Relaxed point defects in Al2SbAs (I-42d)

Each is one defect in a periodic cell, named by the atoms that it adds and removes. Nearby atoms may have rearranged, and its site needn't be the most stable one. Unless it was free, the lattice is the bulk crystal's, which may come from another functional.

Mn in place of one Al atom (Al23As12MnSb12, charge +4), relaxed in r2SCAN+rVV10:
48
Lattice="2.9571 -8.8713 -5.8919 2.9571 8.8713 -5.8919 8.8713 -2.9571 5.8919" pbc="T T T"
Sb 5.941 -2.967 -8.836
Al 4.408 -4.6 -7.41
Al 7.374 -1.289 -7.387
Al 4.412 1.286 -7.375
Sb 2.967 -2.979 -5.885
Sb 8.83 -2.963 -5.931
As 5.924 0.013 -5.901
As 11.831 -0.007 -5.852
Sb 8.865 2.93 -5.857
Sb 2.985 2.967 -5.929
As 5.934 5.885 -5.881
As 5.749 -6.028 -5.791
Sb 3.043 -8.797 -5.746
Al 4.591 -1.464 -4.451
Mn 4.592 -7.436 -4.411
Al 13.109 -4.486 -4.368
Al 7.186 -4.447 -4.42
Al 10.468 -1.502 -4.429
Al 7.183 1.489 -4.404
Al 4.605 4.423 -4.428
Sb 3.086 -6.032 -3.051
As 5.886 -8.787 -3.04
Sb 8.866 -5.893 -2.971
As 11.812 -2.965 -2.956
As 5.909 -2.937 -2.955
Sb 2.949 0.007 -2.971
Sb 8.878 0.024 -2.947
As 5.878 2.963 -2.912
As 11.832 2.981 -2.903
Sb 8.881 5.911 -2.901
Al 10.35 -10.138 -1.485
Al 7.4 -7.53 -1.468
Al 10.321 -4.278 -1.473
Al 4.489 -4.247 -1.472
Al 1.554 -1.641 -1.474
Al 7.409 -1.631 -1.505
Al 4.411 1.615 -1.486
Al 10.343 1.654 -1.469
Al 7.377 4.273 -1.469
As 8.877 -2.944 0.006
Sb 5.931 0.025 -0.016
As 8.875 2.975 -0.01
Al 4.313 -1.471 1.432
Al 10.208 -1.462 1.434
Al 10.166 -7.348 1.473
Al 7.564 -4.406 1.471
Al 7.561 1.488 1.47
As 8.88 -0.018 2.919

Mn in place of one Al atom (Al23As12MnSb12, charge +2, atomic moments summing to 2.7 μB), loosely relaxed in r2SCAN+rVV10:
48
Lattice="2.9571 -8.8713 -5.8919 2.9571 8.8713 -5.8919 8.8713 -2.9571 5.8919" pbc="T T T"
Sb 5.933 -2.974 -8.836
As 8.85 -0.054 -8.824
Al 4.388 -4.583 -7.402
Al 4.418 1.281 -7.377
Al 7.367 -1.352 -7.33
As 5.854 -5.924 -5.902
Sb 8.866 -3 -5.884
As 5.914 0.008 -5.893
As 11.809 0 -5.882
Sb 2.98 2.964 -5.919
Sb 8.867 2.958 -5.88
As 5.923 5.899 -5.884
Sb 2.988 -8.813 -5.839
Mn 4.672 -7.377 -4.363
Al 7.199 -4.449 -4.393
Al 13.14 -4.447 -4.385
Al 4.586 -1.477 -4.431
Al 10.482 -1.485 -4.417
Al 7.231 1.477 -4.413
Al 4.605 4.416 -4.421
Sb 2.934 -5.919 -2.989
As 11.813 -2.97 -2.954
As 5.91 -2.941 -2.951
Sb 2.959 0.012 -2.964
Sb 8.869 -5.927 -2.949
Sb 8.876 0.007 -2.949
As 5.914 2.953 -2.939
Sb 8.898 5.911 -2.907
Al 10.349 -10.131 -1.477
Al 7.373 -7.545 -1.481
Al 4.459 -4.276 -1.488
Al 10.317 -4.267 -1.484
Al 1.534 -1.625 -1.464
Al 7.396 -1.625 -1.483
Al 4.431 1.627 -1.489
Al 10.355 1.637 -1.483
Al 7.393 4.268 -1.477
Sb 11.822 -5.903 -0.021
As 8.863 -2.948 -0.012
Sb 5.917 0.009 -0.009
As 8.896 2.967 -0.012
Al 10.15 -7.343 1.437
Al 4.306 -1.487 1.45
Al 10.2 -1.482 1.441
Al 7.561 -4.423 1.458
Al 7.555 1.497 1.453
As 8.874 -0.005 2.91
As 8.875 -5.878 2.979

Mn in place of one Al atom (Al23As12MnSb12, atomic moments summing to 3.8 μB), loosely relaxed in r2SCAN+rVV10:
48
Lattice="2.9571 -8.8713 -5.8919 2.9571 8.8713 -5.8919 8.8713 -2.9571 5.8919" pbc="T T T"
Sb 5.905 0.025 -11.764
Sb 5.912 -2.937 -8.864
Sb 5.917 2.938 -8.815
As 8.862 -0.014 -8.744
Al 4.45 -4.576 -7.403
Al 4.436 1.291 -7.363
Al 7.387 -1.355 -7.33
As 5.907 -5.876 -5.92
Sb 8.887 -2.972 -5.87
As 5.907 -0.015 -5.873
As 11.855 -0.017 -5.878
Sb 8.879 2.957 -5.881
Al 13.141 -4.429 -4.456
Mn 4.678 -7.403 -4.412
Al 7.227 -4.443 -4.43
Al 4.577 -1.484 -4.407
Al 10.516 -1.48 -4.412
Al 7.236 1.477 -4.422
Al 4.591 4.444 -4.429
As 5.915 2.965 -2.965
Sb 8.857 -5.927 -2.942
As 5.912 -2.959 -2.95
As 11.824 -2.971 -2.949
Sb 2.944 0.007 -2.942
Sb 8.866 -0.006 -2.948
Al 10.362 -10.194 -1.49
Al 4.446 -4.278 -1.47
Al 10.334 -4.28 -1.483
Al 1.452 -1.619 -1.469
Al 7.377 -1.633 -1.472
Al 10.347 1.634 -1.487
Al 4.421 1.671 -1.491
Al 7.388 4.283 -1.485
Al 7.413 -7.567 -1.441
Sb 11.832 -5.908 -0.022
As 2.941 -2.951 -0.012
As 8.864 -2.952 -0.008
Sb 5.889 0.016 -0.012
Sb 11.832 0.005 -0.016
As 8.862 2.949 -0.018
Al 10.22 -7.396 1.456
Al 7.552 -4.429 1.464
Al 10.192 -1.475 1.461
Al 4.242 -1.449 1.465
Al 7.536 1.483 1.461
As 8.876 -5.918 2.939
Sb 5.907 -2.943 2.939
As 8.869 0.012 2.927

Mn in place of one Al atom (Al23As12MnSb12, charge -2, atomic moments summing to 4.1 μB), loosely relaxed in r2SCAN+rVV10:
48
Lattice="2.9571 -8.8713 -5.8919 2.9571 8.8713 -5.8919 8.8713 -2.9571 5.8919" pbc="T T T"
Sb 5.914 -2.92 -8.856
As 8.881 -0.012 -8.792
Al 4.457 -4.572 -7.386
Al 4.451 1.343 -7.363
Al 7.421 -1.318 -7.343
As 5.946 -5.87 -5.966
Sb 8.884 -2.97 -5.878
As 5.912 -0.004 -5.892
As 11.856 -0.015 -5.876
Mn 4.678 -7.386 -4.45
Al 7.22 -4.453 -4.43
Al 13.144 -4.415 -4.445
Al 4.586 -1.473 -4.411
Al 10.521 -1.485 -4.409
Al 7.25 1.48 -4.434
Al 4.579 4.452 -4.425
As 5.902 -2.965 -2.951
Sb 8.865 -0.012 -2.951
As 11.816 2.949 -2.958
As 5.931 2.968 -2.988
Sb 2.982 -5.933 -2.947
Sb 8.85 -5.931 -2.941
As 11.828 -2.962 -2.934
Sb 2.947 0.004 -2.943
Al 10.353 -10.209 -1.472
Al 4.401 -4.281 -1.465
Al 10.342 -4.289 -1.472
Al 1.433 -1.623 -1.458
Al 7.368 -1.639 -1.466
Al 10.337 1.638 -1.472
Al 4.445 1.678 -1.497
Al 7.393 4.28 -1.479
Al 7.396 -7.598 -1.444
Sb 11.813 -11.816 -0.007
Sb 5.922 -5.913 -0.023
Sb 11.827 -5.918 -0.007
As 8.863 -2.961 -0.009
As 2.937 -2.936 -0.005
Sb 5.887 0.008 -0.011
Sb 11.811 -0.001 -0.007
As 8.856 2.951 -0.007
Al 10.216 -7.411 1.513
Al 7.546 -4.445 1.472
Al 4.247 -1.463 1.507
Al 10.177 -1.477 1.481
Al 7.535 1.478 1.472
Sb 5.912 -2.959 2.923
As 8.863 0.009 2.94

Mn in place of one Al atom (Al23As12MnSb12, charge -1, atomic moments summing to 4.3 μB), loosely relaxed in r2SCAN+rVV10:
48
Lattice="2.9571 -8.8713 -5.8919 2.9571 8.8713 -5.8919 8.8713 -2.9571 5.8919" pbc="T T T"
Sb 5.913 -2.932 -8.858
As 8.901 -0.043 -8.785
Sb 5.909 2.957 -8.84
Al 4.452 -4.574 -7.385
Al 7.413 -1.334 -7.35
Al 4.439 1.339 -7.37
As 5.937 -5.872 -5.95
Sb 8.885 -2.967 -5.873
Sb 14.777 -2.946 -5.886
As 5.911 -0.004 -5.896
Al 13.145 -4.421 -4.452
Mn 4.676 -7.391 -4.414
Al 7.225 -4.445 -4.436
Al 4.582 -1.474 -4.42
Al 10.522 -1.478 -4.414
Al 7.247 1.48 -4.439
Al 4.586 4.449 -4.428
As 5.903 -2.963 -2.953
As 5.929 2.964 -2.978
As 11.815 2.96 -2.952
Sb 8.855 -5.926 -2.942
As 11.829 -2.962 -2.942
Sb 2.95 0.001 -2.938
Sb 8.868 -0.005 -2.949
Al 10.353 -10.207 -1.467
Al 7.404 -7.592 -1.458
Al 4.399 -4.278 -1.482
Al 10.34 -4.28 -1.479
Al 1.442 -1.622 -1.458
Al 7.373 -1.636 -1.475
Al 10.343 1.638 -1.474
Al 4.437 1.675 -1.493
Al 7.392 4.281 -1.482
As 8.896 -8.874 0.02
Sb 5.918 -5.913 -0.027
Sb 11.82 -5.914 -0.007
As 8.862 -2.955 -0.005
As 2.947 -2.941 -0.001
Sb 5.888 0.003 -0.01
Sb 11.814 -0.002 0.003
As 8.854 2.947 -0.005
Al 10.204 -7.394 1.504
Al 7.542 -4.442 1.465
Al 4.266 -1.479 1.498
Al 10.18 -1.476 1.482
Al 7.531 1.473 1.469
Sb 5.922 -2.962 2.936
As 8.859 0.008 2.945

Mn in place of one Al atom (Al23As12MnSb12, charge +1, atomic moments summing to 3.2 μB), loosely relaxed in r2SCAN+rVV10:
48
Lattice="2.9571 -8.8713 -5.8919 2.9571 8.8713 -5.8919 8.8713 -2.9571 5.8919" pbc="T T T"
Sb 5.877 0 -11.704
Sb 5.882 2.927 -8.882
Sb 5.914 -2.968 -8.849
As 8.846 -0.052 -8.829
Al 4.44 -4.585 -7.367
Al 7.365 -1.343 -7.352
Al 4.424 1.28 -7.381
As 5.93 -5.873 -5.865
Sb 8.898 -2.952 -5.898
Sb 2.964 -2.935 -5.908
As 5.904 -0.002 -5.887
Sb 2.968 2.956 -5.917
Sb 8.862 2.951 -5.895
As 5.917 5.883 -5.902
Mn 4.66 -7.399 -4.437
Al 13.095 -4.472 -4.415
Al 7.253 -4.394 -4.424
Al 4.581 -1.467 -4.405
Al 10.507 -1.46 -4.427
Al 7.23 1.479 -4.421
Al 4.594 4.42 -4.424
Sb 8.871 -5.911 -2.953
As 11.801 -2.968 -2.958
As 5.921 -2.938 -2.952
Sb 8.87 0.006 -2.955
Sb 2.953 0.02 -2.923
As 5.916 2.959 -2.948
Sb 8.899 5.91 -2.919
Al 10.355 -10.154 -1.464
Al 7.375 -7.543 -1.503
Al 4.456 -4.292 -1.515
Al 10.326 -4.268 -1.476
Al 7.395 -1.624 -1.474
Al 10.351 1.631 -1.484
Al 4.436 1.663 -1.462
Al 7.393 4.272 -1.478
Al 1.499 -1.623 -1.444
As 8.867 -8.85 -0.006
As 8.866 -2.946 -0.002
Sb 5.909 0.003 0.001
As 8.858 2.927 -0.009
Al 10.178 -7.346 1.439
Al 4.286 -1.498 1.448
Al 7.555 -4.433 1.451
Al 10.204 -1.481 1.463
Al 7.543 1.466 1.481
As 8.891 -0.004 2.95
As 8.874 -5.886 2.97
